Relaxed point defects in V2In2N (R-3m)

Each is one defect in a periodic cell, named by the atoms that it adds and removes. Nearby atoms may have rearranged, and its site needn't be the most stable one. Unless it was free, the lattice is the bulk crystal's, which may come from another functional.

One In vacancy (In23N12V24, net moment 1.1 μB), relaxed in r2SCAN:
59
Lattice="3.1663 -3.6562 -9.1887 -9.499 -5.4842 0 0 10.9685 0" pbc="T T T"
N 0.023 -3.662 -9.184
N -6.325 1.824 -9.185
N -0.001 1.818 -9.184
N -1.591 4.575 -9.171
N 1.596 4.57 -9.171
V -6.334 -5.489 -8.287
V -3.171 -5.456 -8.27
V -4.783 -2.76 -8.324
V -1.55 -2.756 -8.319
V 1.597 -2.737 -8.28
V -6.303 -0.011 -8.272
V -3.164 0.04 -8.329
V -0.02 -0.013 -8.275
V -4.75 2.749 -8.285
V -1.58 2.744 -8.279
V 1.579 2.738 -8.279
V 0.005 5.48 -8.273
In -4.696 -4.466 -6.012
In -1.636 -4.465 -6.008
In -6.214 -1.832 -6.011
In -0.113 -1.833 -6.011
In -4.683 0.816 -6.015
In -1.645 0.813 -6.013
In 1.577 0.909 -6.005
In -6.33 3.658 -6.007
In -3.165 3.666 -6.004
In 0.001 3.657 -6
In 1.594 6.394 -6.002
In -7.916 -4.567 -3.196
In -4.736 -4.539 -3.201
In -6.302 -1.825 -3.2
In -3.161 -1.829 -3.167
In -0.022 -1.833 -3.201
In -7.91 0.913 -3.195
In -4.729 0.89 -3.204
In -1.595 0.888 -3.201
In -6.33 3.656 -3.202
In -3.167 3.658 -3.196
In -0.002 3.656 -3.196
In -1.596 6.424 -3.198
V -6.33 -3.64 -0.92
V -7.917 -0.916 -0.923
V -4.732 -0.922 -0.894
V -1.579 -0.927 -0.895
V -6.328 1.827 -0.913
V -3.159 1.825 -0.921
V 0 1.828 -0.917
V -7.916 4.575 -0.924
V -4.747 4.579 -0.924
V -1.595 4.567 -0.922
V -3.164 7.327 -0.888
V -0.004 7.311 -0.92
N -7.909 -2.738 -0.004
N -6.335 0.013 -0.003
N -7.906 2.737 -0.013
N -4.754 2.739 -0.013
N -1.589 2.745 -0.004
N -6.331 5.509 -0.018
N -0.017 5.475 -0.016
